Relaxed structures from a DFT study of an O vacancy in amorphous In-Ga-Zn oxide (In:Ga:Zn = 4:2:3)

They can include metastable forms and reference structures, such as a clean host or a free molecule. Learned potentials proposed many of the starting structures, and made any amorphous part.

A periodic cell (Ga16In32O95Zn24, charge +2), relaxed in HSE06:
167
Lattice="12.9054 0 0 0 12.9054 0 0 0 12.9054" pbc="T T T"
O 2.165 12.278 0.01
O 9.482 1.71 0.06
O 11.206 3.982 0.076
Ga 11.436 5.832 0.089
O 0.244 6.619 0.438
O 8.617 10.45 0.367
O 2.553 4.271 0.598
In 8.87 8.275 0.716
In 6.36 10.455 0.747
O 6.709 1.011 0.831
In 0.334 8.789 0.841
In 11.349 1.553 0.937
O 5.154 6.215 0.945
O 0.542 1.317 1.068
Zn 6.271 2.913 1.149
O 10.071 6.607 1.061
O 6.862 8.374 1.102
O 3.463 1.82 1.314
Ga 3.157 0.005 1.399
Zn 8.473 0.581 1.427
O 2.329 9.082 1.379
O 4.635 11.828 1.428
O 8.002 3.805 1.514
In 10.536 10.603 1.457
Zn 1.701 2.877 1.592
O 10.295 12.626 1.77
Zn 3.901 4.994 1.915
O 12.54 10.353 2.131
In 6.258 6.985 2.521
O 5.24 3.724 2.627
Zn 0.831 6.12 2.564
O 9.611 9.047 2.562
O 7.029 11.19 2.611
O 12.018 5.345 2.692
O 2.722 6.184 2.913
O 11.547 1.836 3.065
Ga 8.477 3.233 3.131
Zn 2.514 8.332 3.108
Ga 5.47 12.003 3.098
O 2.444 0.007 3.154
Zn 4.27 2.065 3.223
In 10.144 6.256 3.161
O 8.623 1.359 3.339
O 1.145 3.108 3.43
O 8.106 6.512 3.397
O 0.533 7.906 3.442
In 0.631 1.008 3.507
O 5.585 0.74 3.843
In 8.127 9.854 3.806
In 10.322 0.168 3.917
In 11.961 3.714 3.929
Ga 12.873 10.507 3.911
O 9.846 4.174 3.961
O 6.341 8.617 4.003
O 4.354 10.919 4.081
O 12.357 12.28 4.234
O 5.469 5.965 4.361
O 7.299 3.307 4.619
O 9.364 11.339 4.599
Zn 7.178 1.249 4.742
Ga 5.514 4.091 4.669
Ga 2.929 11.92 4.669
O 3.885 3.135 4.816
Zn 3.503 6.308 4.766
O 3.282 8.264 4.891
Ga 12.477 7.788 5.003
O 1.525 10.691 4.985
O 11.02 6.672 5.104
O 11.85 9.519 5.07
In 7.263 7.096 5.231
In 5.01 9.431 5.41
In 1.927 3.389 5.55
O 1.085 1.273 5.586
Zn 8.873 4.057 5.707
O 8.527 8.808 5.75
O 12.769 3.948 5.803
O 10.752 0.7 5.911
O 2.535 5.378 6.129
In 10.134 10.228 6.197
O 3.501 12.722 6.166
O 8.359 5.755 6.44
O 6.344 10.804 6.443
In 12.585 12.713 6.38
In 2.102 9.265 6.479
O 5.819 4.141 6.61
O 0.657 7.714 6.59
O 7.843 1.104 6.747
O 9.978 3.184 7.002
In 10.038 6.785 6.977
O 6.268 7.637 7.025
O 3.902 9.851 7.129
Zn 2.381 0.971 7.25
Ga 9.709 1.387 7.209
Ga 1.67 6.295 7.446
O 11.595 11.15 7.438
Zn 4.555 11.65 7.376
Zn 6.912 2.68 7.498
Zn 7.293 12.232 7.52
In 11.866 3.838 7.625
O 10.546 8.585 7.568
In 7.363 9.361 7.608
O 2.546 2.933 7.713
Zn 4.322 3.686 7.837
O 8.761 10.965 7.848
In 6.684 5.712 7.935
O 0.712 0.111 8.147
O 0.588 5.158 8.431
In 12.26 9.255 8.389
O 10.866 5.545 8.537
O 1.32 9.902 8.46
O 2.783 7.13 8.657
O 3.289 0.132 8.845
O 10.361 0.759 8.827
O 5.459 2.243 8.783
O 7.767 3.961 8.772
O 5.823 12.106 8.906
Zn 10.282 11.555 8.995
O 8.156 6.766 9.143
O 5.2 4.941 9.178
O 12.543 2.723 9.274
In 1.883 11.707 9.441
Ga 4.867 0.677 9.523
Zn 12.33 0.77 9.491
In 1.593 3.404 9.565
O 0.043 7.717 9.743
Ga 12.314 6.019 9.775
O 6.931 9.485 9.767
In 9.229 5.072 9.935
Zn 3.918 6.091 9.975
O 11.16 9.939 10.044
In 2.05 8.531 10.076
In 6.492 3.391 10.37
O 3.298 10.392 10.416
Zn 5.285 10.582 10.412
O 10.123 3.276 10.545
Ga 7.337 7.769 10.453
O 2.95 4.433 10.739
In 9.486 1.245 10.833
O 7.425 1.512 10.807
O 9.641 12.086 10.805
O 0.342 12.282 10.812
O 0.148 4.73 11.023
Zn 10.765 8.324 11.095
Ga 11.828 3.294 11.242
O 10.922 6.351 11.176
O 5.912 6.927 11.176
In 8.369 10.595 11.196
O 4.728 1.018 11.338
O 1.876 1.977 11.259
Zn 12.391 10.589 11.389
O 3.006 7.172 11.491
O 8.763 8.431 11.469
O 7.943 4.707 11.602
O 12.01 1.492 11.716
O 1.101 9.519 11.815
O 6.539 11.591 11.763
Ga 6.386 0.542 12.016
Ga 0.922 0.663 12.146
In 3.594 2.768 12.143
In 1.769 5.62 12.148
O 5.512 3.6 12.275
Zn 6.322 5.444 12.432
Zn 4.687 7.692 12.55
O 4.836 9.593 12.479
In 2.905 10.328 12.64
Zn 9.139 3.692 12.832
O 11.382 9.378 12.787

A periodic cell (Ga16In32O95Zn24, charge +2), relaxed in r2SCAN:
167
Lattice="12.9054 0 0 0 12.9054 0 0 0 12.9054" pbc="T T T"
O 2.107 12.279 0.038
O 9.413 1.704 0.084
O 11.195 3.941 0.108
Ga 11.43 5.801 0.11
O 0.244 6.591 0.444
O 8.622 10.466 0.368
O 2.543 4.28 0.631
In 8.892 8.299 0.724
In 6.352 10.472 0.745
In 0.314 8.754 0.832
O 6.657 1.024 0.877
O 5.124 6.229 0.914
In 11.289 1.619 0.974
O 0.489 1.301 1.14
Zn 6.272 2.937 1.146
O 10.083 6.625 1.077
O 6.864 8.395 1.099
O 3.421 1.811 1.349
Zn 8.42 0.557 1.439
O 2.34 9.04 1.36
In 10.555 10.638 1.418
O 4.584 11.792 1.434
Ga 3.114 12.896 1.429
O 7.983 3.885 1.478
Zn 1.649 2.886 1.58
O 10.228 12.632 1.827
Zn 3.891 5.005 1.912
O 12.576 10.371 2.084
In 6.243 6.974 2.495
O 5.235 3.753 2.614
Zn 0.838 6.102 2.551
O 9.621 9.12 2.602
O 7.005 11.242 2.623
O 12.022 5.351 2.678
O 2.717 6.191 2.911
O 11.492 1.858 3.103
Ga 8.476 3.3 3.087
Zn 2.514 8.325 3.086
Ga 5.409 12.007 3.109
Zn 4.227 2.099 3.183
In 10.149 6.276 3.174
O 2.425 12.891 3.192
O 8.591 1.417 3.305
O 1.123 3.111 3.431
O 8.099 6.523 3.381
O 0.528 7.918 3.427
In 0.587 0.992 3.467
In 8.085 9.875 3.799
O 5.509 0.756 3.851
Ga 12.889 10.494 3.874
In 10.264 0.21 3.95
In 11.951 3.733 3.951
O 9.836 4.202 3.969
O 6.309 8.618 3.96
O 4.297 10.967 4.145
O 12.276 12.245 4.171
O 5.445 5.987 4.371
Zn 7.11 1.355 4.641
O 7.285 3.373 4.569
Ga 5.494 4.112 4.668
O 3.884 3.13 4.799
Zn 3.482 6.314 4.766
O 9.094 11.499 4.839
Ga 2.894 12 4.779
O 3.225 8.272 4.879
Ga 12.491 7.771 5.004
O 11.807 9.497 4.986
O 11.04 6.642 5.116
O 1.45 10.774 5.09
In 7.261 7.103 5.223
In 4.983 9.393 5.368
O 1.146 1.179 5.543
In 1.929 3.372 5.53
Zn 8.842 4.018 5.71
O 8.511 8.818 5.696
O 12.782 3.917 5.821
O 10.799 0.699 5.925
O 2.51 5.388 6.107
In 10.165 10.108 6.185
O 6.368 10.824 6.346
In 12.623 12.602 6.316
O 8.337 5.729 6.424
Zn 7.856 12.069 6.424
O 3.484 12.665 6.358
In 2.121 9.28 6.524
O 7.915 1.142 6.578
O 5.813 4.095 6.606
O 0.636 7.727 6.611
O 10 3.215 7
In 10.045 6.697 7
O 6.264 7.655 7.02
O 3.973 9.812 7.134
Ga 9.747 1.418 7.204
Zn 2.342 0.989 7.314
O 11.593 11.085 7.418
Zn 4.741 11.6 7.355
Zn 6.898 2.583 7.501
Ga 1.665 6.278 7.458
O 10.55 8.509 7.574
In 7.315 9.404 7.649
O 2.523 2.966 7.668
In 11.909 3.803 7.659
Zn 4.318 3.645 7.83
O 8.792 10.934 7.751
In 6.677 5.682 7.919
O 0.664 0.056 8.106
In 12.271 9.212 8.39
O 0.601 5.131 8.457
O 1.328 9.909 8.466
O 10.878 5.501 8.567
O 2.788 7.131 8.649
O 10.347 0.745 8.817
O 5.44 2.182 8.773
O 7.761 3.905 8.75
Zn 10.259 11.537 8.957
O 8.154 6.743 9.126
O 5.458 11.987 9.087
O 2.954 0.59 9.189
O 5.187 4.91 9.168
O 12.559 2.655 9.314
In 1.898 11.749 9.436
Zn 12.3 0.698 9.458
Ga 4.719 0.675 9.577
In 1.639 3.293 9.597
Ga 12.322 5.987 9.802
O 0.044 7.692 9.769
O 6.927 9.482 9.781
In 9.222 5.04 9.931
Zn 3.922 6.082 9.968
O 11.129 9.9 10.029
In 2.04 8.534 10.09
In 6.46 3.365 10.363
Ga 7.333 7.749 10.445
O 3.216 10.396 10.446
Zn 5.227 10.59 10.473
O 10.128 3.255 10.568
O 2.97 4.409 10.739
In 9.49 1.215 10.848
O 7.425 1.514 10.836
O 9.682 12.053 10.796
O 0.298 12.28 10.808
O 0.14 4.701 11.043
O 5.881 6.919 11.146
Zn 10.747 8.287 11.084
O 10.911 6.322 11.195
In 8.357 10.59 11.182
Ga 11.847 3.249 11.252
O 4.711 1.055 11.408
O 1.751 2.076 11.449
Zn 12.354 10.578 11.367
O 3.006 7.164 11.483
O 8.752 8.408 11.47
O 7.922 4.709 11.586
O 11.939 1.449 11.77
O 1.049 9.51 11.833
O 6.554 11.615 11.802
Ga 6.377 0.559 12.04
In 1.768 5.599 12.138
Ga 0.849 0.643 12.183
In 3.586 2.762 12.194
O 5.507 3.62 12.294
Zn 6.308 5.451 12.419
O 4.833 9.609 12.428
Zn 4.671 7.707 12.529
In 2.873 10.334 12.65
Zn 9.109 3.679 12.794
O 11.335 9.342 12.783

A periodic cell (Ga16In32O95Zn24, charge +2), relaxed in HSE06:
167
Lattice="12.9054 0 0 0 12.9054 0 0 0 12.9054" pbc="T T T"
O 2.119 12.274 0.038
O 9.453 1.694 0.072
O 11.184 3.979 0.091
Ga 11.42 5.832 0.092
O 0.238 6.603 0.442
O 8.615 10.475 0.371
O 2.538 4.282 0.621
In 8.882 8.316 0.738
In 0.306 8.768 0.823
In 6.335 10.468 0.757
O 6.674 1.034 0.864
O 5.152 6.238 0.935
In 11.311 1.577 0.971
O 0.5 1.291 1.136
Zn 6.272 2.946 1.144
O 10.096 6.66 1.092
O 6.87 8.408 1.127
O 3.421 1.811 1.349
Zn 8.439 0.585 1.432
O 2.312 9.06 1.355
In 10.55 10.639 1.421
O 4.593 11.818 1.443
Ga 3.111 12.899 1.432
O 7.998 3.86 1.488
Zn 1.661 2.879 1.588
O 10.247 12.629 1.83
Zn 3.897 5.017 1.902
O 12.557 10.361 2.094
Zn 0.824 6.115 2.544
In 6.262 6.979 2.513
O 5.233 3.752 2.618
O 9.605 9.152 2.594
O 6.985 11.217 2.634
O 12.019 5.335 2.701
O 2.712 6.193 2.904
O 11.507 1.85 3.093
Ga 8.484 3.291 3.099
Zn 2.496 8.315 3.076
Ga 5.412 12.022 3.109
Zn 4.237 2.104 3.195
In 10.152 6.248 3.176
O 2.418 12.894 3.193
O 8.607 1.412 3.311
O 1.128 3.096 3.44
O 8.113 6.535 3.397
O 0.517 7.91 3.428
In 0.594 0.993 3.484
In 8.083 9.877 3.804
In 10.274 0.205 3.949
O 5.522 0.761 3.858
Ga 12.88 10.498 3.877
In 11.961 3.716 3.952
O 9.846 4.189 3.971
O 6.316 8.61 3.98
O 4.3 10.981 4.138
O 12.284 12.251 4.185
O 5.459 5.986 4.377
Zn 7.123 1.363 4.645
O 7.291 3.374 4.573
Ga 5.499 4.116 4.675
O 3.881 3.148 4.806
Zn 3.479 6.317 4.759
O 9.102 11.497 4.836
Ga 2.885 11.989 4.771
O 3.235 8.276 4.864
Ga 12.485 7.776 5.002
O 11.801 9.497 4.98
O 11.036 6.648 5.113
O 1.461 10.746 5.06
In 7.271 7.109 5.239
In 4.974 9.411 5.34
In 1.93 3.376 5.541
O 1.131 1.181 5.552
Zn 8.854 4.03 5.713
O 8.505 8.831 5.689
O 12.778 3.892 5.822
O 10.789 0.704 5.918
O 2.494 5.391 6.099
In 10.162 10.094 6.18
O 3.468 12.649 6.349
In 12.6 12.622 6.326
O 8.353 5.739 6.435
O 6.362 10.817 6.352
Zn 7.866 12.05 6.425
In 2.122 9.277 6.505
O 7.919 1.132 6.588
O 5.826 4.089 6.613
O 0.652 7.731 6.588
O 10.009 3.211 7.004
In 10.065 6.689 7
O 6.306 7.633 7.048
O 3.971 9.794 7.105
Ga 9.747 1.42 7.204
Zn 2.331 0.978 7.315
Ga 1.654 6.283 7.449
O 11.584 11.084 7.396
Zn 4.726 11.586 7.353
Zn 6.888 2.567 7.515
O 10.58 8.496 7.55
In 7.297 9.405 7.647
O 2.525 2.964 7.679
In 11.91 3.808 7.658
O 8.789 10.904 7.742
Zn 4.329 3.641 7.84
In 6.692 5.669 7.931
O 0.651 0.041 8.105
O 0.587 5.141 8.446
In 12.27 9.23 8.385
O 1.328 9.906 8.45
O 10.87 5.494 8.569
O 2.774 7.127 8.648
O 10.349 0.743 8.815
O 5.436 2.175 8.791
O 7.756 3.891 8.758
Zn 10.242 11.531 8.947
O 5.439 11.98 9.09
O 2.954 0.547 9.174
O 5.198 4.914 9.175
O 8.157 6.715 9.158
O 12.566 2.67 9.303
In 1.884 11.734 9.433
Zn 12.311 0.718 9.461
Ga 4.706 0.667 9.583
In 1.628 3.309 9.593
O 0.044 7.697 9.736
Ga 12.314 5.998 9.796
O 6.937 9.479 9.78
In 9.215 5.014 9.926
Zn 3.899 6.069 9.952
O 11.143 9.917 10.017
In 2.03 8.524 10.081
In 6.463 3.355 10.367
Ga 7.347 7.753 10.449
O 3.198 10.378 10.444
Zn 5.214 10.586 10.475
O 10.134 3.242 10.558
O 2.952 4.41 10.734
In 9.478 1.216 10.836
O 7.425 1.512 10.847
O 9.631 12.058 10.771
O 0.31 12.288 10.812
O 0.133 4.713 11.037
Zn 10.734 8.316 11.085
O 10.919 6.351 11.189
O 5.904 6.934 11.168
In 8.332 10.599 11.201
Ga 11.84 3.264 11.267
O 4.712 1.064 11.405
O 1.776 2.072 11.429
Zn 12.362 10.586 11.364
O 2.993 7.154 11.48
O 8.748 8.43 11.486
O 7.927 4.684 11.582
O 11.97 1.47 11.776
O 1.045 9.498 11.823
O 6.537 11.609 11.819
Ga 6.368 0.556 12.042
In 1.76 5.597 12.136
Ga 0.873 0.651 12.177
In 3.584 2.769 12.191
O 5.5 3.622 12.284
Zn 6.312 5.451 12.409
Zn 4.668 7.702 12.525
O 4.811 9.612 12.455
In 2.853 10.325 12.639
Zn 9.123 3.672 12.803
O 11.342 9.374 12.781

A periodic cell (Ga16In32O95Zn24, charge +2), relaxed in r2SCAN:
167
Lattice="12.9054 0 0 0 12.9054 0 0 0 12.9054" pbc="T T T"
O 9.431 1.635 0.052
O 11.137 4.059 0.066
Ga 11.34 5.891 0.085
O 11.139 8.914 0.06
O 11.839 11.98 0.054
O 8.608 10.486 0.381
O 0.203 6.554 0.468
O 2.522 4.278 0.619
In 0.249 8.729 0.748
In 11.28 0.975 0.766
In 9.013 8.337 0.775
In 6.377 10.475 0.845
O 6.596 1.076 0.871
O 5.147 6.267 0.941
O 0.538 1.348 0.989
Zn 6.247 2.986 1.127
O 6.939 8.416 1.144
O 9.978 6.503 1.162
O 3.442 1.814 1.335
O 2.293 8.966 1.318
In 10.645 10.711 1.27
Ga 3.159 12.897 1.292
Zn 8.333 0.577 1.486
O 7.971 3.868 1.485
O 4.609 11.796 1.521
Zn 1.636 2.883 1.563
Zn 3.877 5.056 1.883
O 9.954 12.532 2.012
O 12.563 10.206 2.119
In 6.306 7.009 2.512
O 5.237 3.833 2.604
Zn 0.812 6.131 2.579
O 9.669 9.214 2.638
O 6.954 11.277 2.746
O 12.067 5.295 2.817
O 2.697 6.185 2.935
O 2.206 12.581 2.868
O 11.502 1.691 2.968
Zn 4.25 2.19 3.119
Ga 8.469 3.282 3.09
Zn 2.452 8.33 3.08
In 0.521 0.809 3.19
In 10.158 6.195 3.237
Ga 5.394 12.134 3.17
O 8.559 1.435 3.375
O 1.17 2.863 3.467
O 8.11 6.529 3.473
O 0.53 7.881 3.568
In 8.149 9.916 3.816
O 5.502 0.891 3.884
In 11.957 3.539 3.863
Ga 12.781 10.325 3.877
In 10.231 0.189 4.004
O 9.868 4.127 3.965
O 6.313 8.703 4.008
O 12.274 12.15 4.17
O 5.451 6.038 4.375
O 4.275 11.309 4.414
O 7.282 3.432 4.575
Ga 2.59 11.959 4.566
Zn 7.117 1.407 4.713
Ga 5.519 4.167 4.666
O 3.905 3.174 4.782
Zn 3.53 6.406 4.754
O 3.276 8.355 4.853
O 1.384 10.601 5.032
O 9.073 11.515 4.972
Ga 12.443 7.692 5.094
O 11.745 9.417 5.091
O 11.002 6.565 5.223
In 7.213 7.159 5.268
In 4.976 9.555 5.368
O 1.745 0.472 5.455
In 2.003 3.544 5.461
Zn 8.841 4.085 5.692
O 12.84 3.616 5.763
O 8.512 8.803 5.789
O 10.944 0.751 5.912
O 2.536 5.487 6.103
In 10.149 10.108 6.274
In 12.685 12.474 6.28
O 8.29 5.757 6.449
In 2.067 9.216 6.499
O 6.342 10.828 6.504
Zn 7.841 12.075 6.535
O 7.955 1.153 6.602
O 5.809 4.124 6.61
O 0.619 7.689 6.661
O 9.987 3.233 6.95
O 3.815 10.054 7.033
In 9.956 6.767 7.07
O 6.213 7.68 7.076
Ga 9.82 1.43 7.17
Zn 2.315 1.081 7.26
Zn 6.965 2.639 7.505
Ga 1.696 6.325 7.5
O 11.611 11.102 7.473
O 2.538 2.973 7.632
In 11.887 3.853 7.57
O 10.515 8.541 7.719
In 7.359 9.36 7.725
Zn 4.337 3.654 7.839
O 8.795 10.921 7.818
Zn 4.86 11.404 7.767
In 6.654 5.706 7.944
O 0.75 0.149 8.01
O 3.481 0.007 8.404
O 0.589 5.17 8.402
O 1.316 9.889 8.436
O 10.859 5.511 8.547
In 12.241 9.262 8.514
O 5.464 2.197 8.729
O 2.829 7.181 8.667
O 10.375 0.765 8.791
O 7.759 3.947 8.769
Zn 10.252 11.58 9
O 12.576 2.696 9.133
O 8.135 6.766 9.144
O 5.165 4.911 9.185
In 1.966 11.721 9.302
O 5.789 11.972 9.311
Zn 12.341 0.792 9.405
Ga 4.887 0.644 9.51
In 1.551 3.439 9.573
Ga 12.274 6.001 9.779
O 0.051 7.682 9.782
O 6.882 9.456 9.832
In 9.22 5.074 9.975
Zn 3.955 6.132 10.025
In 2.011 8.553 10.112
O 11.175 10.01 10.158
In 6.46 3.408 10.378
O 3.241 10.384 10.411
O 10.119 3.268 10.518
Ga 7.316 7.742 10.501
Zn 5.243 10.572 10.642
O 0.464 12.39 10.577
O 2.93 4.481 10.734
O 9.491 12.107 10.706
In 9.443 1.255 10.795
O 7.367 1.546 10.835
O 0.127 4.695 10.986
Zn 10.734 8.354 11.107
O 1.868 1.983 11.204
O 10.868 6.352 11.151
O 5.835 6.909 11.159
In 8.297 10.595 11.222
O 4.666 1.05 11.31
Ga 11.774 3.315 11.342
O 2.968 7.204 11.523
O 8.726 8.409 11.495
Zn 12.314 10.915 11.46
O 12 1.512 11.602
O 7.914 4.694 11.623
O 0.958 9.584 11.802
O 6.516 11.63 11.932
Ga 6.335 0.572 12.037
Ga 0.866 0.629 12.069
In 3.553 2.786 12.129
In 1.721 5.625 12.149
O 5.459 3.646 12.286
Zn 6.326 5.467 12.457
O 4.804 9.622 12.508
Zn 4.645 7.722 12.57
In 2.806 10.304 12.633
O 2.245 12.32 12.744
Zn 9.159 3.644 12.864

A periodic cell (Ga16In32O95Zn24, charge +2), relaxed in HSE06:
167
Lattice="12.9054 0 0 0 12.9054 0 0 0 12.9054" pbc="T T T"
O 9.474 1.632 0.034
O 11.794 11.963 0.037
O 11.128 4.093 0.063
Ga 11.332 5.922 0.079
O 11.131 8.915 0.065
O 8.593 10.496 0.383
O 0.201 6.564 0.46
O 2.52 4.281 0.61
In 0.234 8.743 0.746
In 11.304 0.951 0.754
In 9.006 8.354 0.785
O 6.62 1.083 0.86
In 6.365 10.475 0.856
O 0.543 1.333 0.989
O 5.173 6.279 0.961
Zn 6.249 2.99 1.129
O 9.986 6.531 1.176
O 6.943 8.431 1.17
O 3.444 1.815 1.334
O 2.262 8.991 1.314
In 10.626 10.714 1.27
Ga 3.155 12.9 1.294
Zn 8.365 0.614 1.473
O 7.984 3.844 1.497
O 4.611 11.818 1.531
Zn 1.651 2.871 1.568
Zn 3.885 5.069 1.878
O 9.975 12.546 2.014
O 12.537 10.207 2.118
In 6.321 7.021 2.53
O 5.234 3.83 2.609
Zn 0.799 6.141 2.567
O 9.648 9.247 2.628
O 12.064 5.284 2.829
O 6.92 11.244 2.765
O 2.694 6.191 2.93
O 2.203 12.603 2.872
O 11.519 1.694 2.976
Zn 4.258 2.193 3.134
Ga 8.477 3.28 3.105
Zn 2.434 8.326 3.071
In 0.522 0.818 3.199
In 10.157 6.174 3.238
Ga 5.389 12.143 3.176
O 8.575 1.437 3.383
O 1.178 2.858 3.475
O 8.119 6.544 3.488
O 0.515 7.876 3.554
In 8.141 9.915 3.821
O 5.513 0.892 3.892
In 11.968 3.535 3.865
Ga 12.767 10.337 3.869
In 10.239 0.188 4.001
O 9.876 4.123 3.969
O 6.311 8.693 4.033
O 12.284 12.161 4.18
O 5.465 6.035 4.384
O 4.264 11.333 4.421
O 7.289 3.434 4.581
Ga 2.569 11.956 4.559
Zn 7.131 1.415 4.713
Ga 5.525 4.17 4.676
Zn 3.533 6.417 4.746
O 3.904 3.192 4.792
O 3.284 8.365 4.839
O 1.39 10.575 4.995
O 9.08 11.513 4.964
Ga 12.44 7.703 5.083
O 11.738 9.421 5.077
O 11.002 6.577 5.213
In 7.223 7.162 5.284
In 4.964 9.58 5.342
O 1.729 0.447 5.469
In 2.011 3.564 5.469
Zn 8.855 4.091 5.697
O 12.851 3.628 5.757
O 8.495 8.825 5.775
O 10.936 0.746 5.909
O 2.535 5.497 6.101
In 10.144 10.091 6.263
In 12.664 12.48 6.287
O 8.311 5.764 6.459
In 2.066 9.221 6.478
O 6.327 10.827 6.51
Zn 7.851 12.056 6.524
O 7.961 1.143 6.609
O 5.827 4.113 6.619
O 0.639 7.692 6.631
O 10.008 3.226 6.946
O 3.813 10.035 7.016
In 9.986 6.745 7.068
O 6.259 7.651 7.108
Ga 9.824 1.428 7.173
Zn 2.295 1.074 7.272
O 11.6 11.091 7.45
Zn 6.957 2.615 7.523
Ga 1.689 6.332 7.494
O 2.543 2.97 7.631
In 11.902 3.85 7.564
O 10.54 8.522 7.685
In 7.34 9.365 7.719
Zn 4.352 3.645 7.848
O 8.792 10.892 7.803
Zn 4.837 11.402 7.762
O 0.736 0.122 8.01
In 6.68 5.686 7.958
O 0.586 5.175 8.396
O 1.308 9.882 8.42
O 3.459 12.902 8.42
O 10.862 5.496 8.547
In 12.235 9.272 8.508
O 5.459 2.182 8.747
O 2.816 7.175 8.672
O 10.377 0.76 8.793
O 7.764 3.925 8.778
Zn 10.23 11.569 8.99
O 12.609 2.69 9.095
O 5.184 4.908 9.193
O 8.143 6.73 9.181
In 1.951 11.701 9.295
O 5.748 11.958 9.324
Zn 12.348 0.802 9.412
Ga 4.864 0.634 9.523
In 1.55 3.448 9.57
O 0.049 7.682 9.749
Ga 12.271 6.003 9.775
O 6.892 9.451 9.825
In 9.224 5.048 9.978
Zn 3.945 6.122 10.011
In 1.998 8.541 10.106
O 11.181 10.018 10.143
In 6.467 3.397 10.383
O 3.215 10.364 10.41
O 10.137 3.253 10.514
Ga 7.327 7.744 10.499
O 0.484 12.399 10.584
O 2.918 4.484 10.729
Zn 5.228 10.562 10.655
O 9.44 12.108 10.679
In 9.435 1.25 10.788
O 7.371 1.544 10.845
O 0.122 4.697 10.98
O 10.874 6.365 11.145
Zn 10.718 8.373 11.113
O 1.894 1.996 11.2
O 5.849 6.922 11.172
In 8.274 10.602 11.238
O 4.67 1.059 11.316
Ga 11.77 3.326 11.37
O 2.953 7.196 11.522
O 8.716 8.428 11.507
Zn 12.326 10.92 11.452
O 12.04 1.531 11.606
O 7.919 4.673 11.618
O 0.947 9.572 11.797
O 6.502 11.625 11.947
Ga 6.332 0.569 12.04
Ga 0.899 0.649 12.058
In 3.56 2.801 12.129
In 1.715 5.621 12.146
O 5.459 3.649 12.277
Zn 6.327 5.471 12.445
O 4.782 9.629 12.526
Zn 4.642 7.719 12.565
In 2.784 10.297 12.623
O 2.251 12.313 12.748
Zn 9.163 3.64 12.872
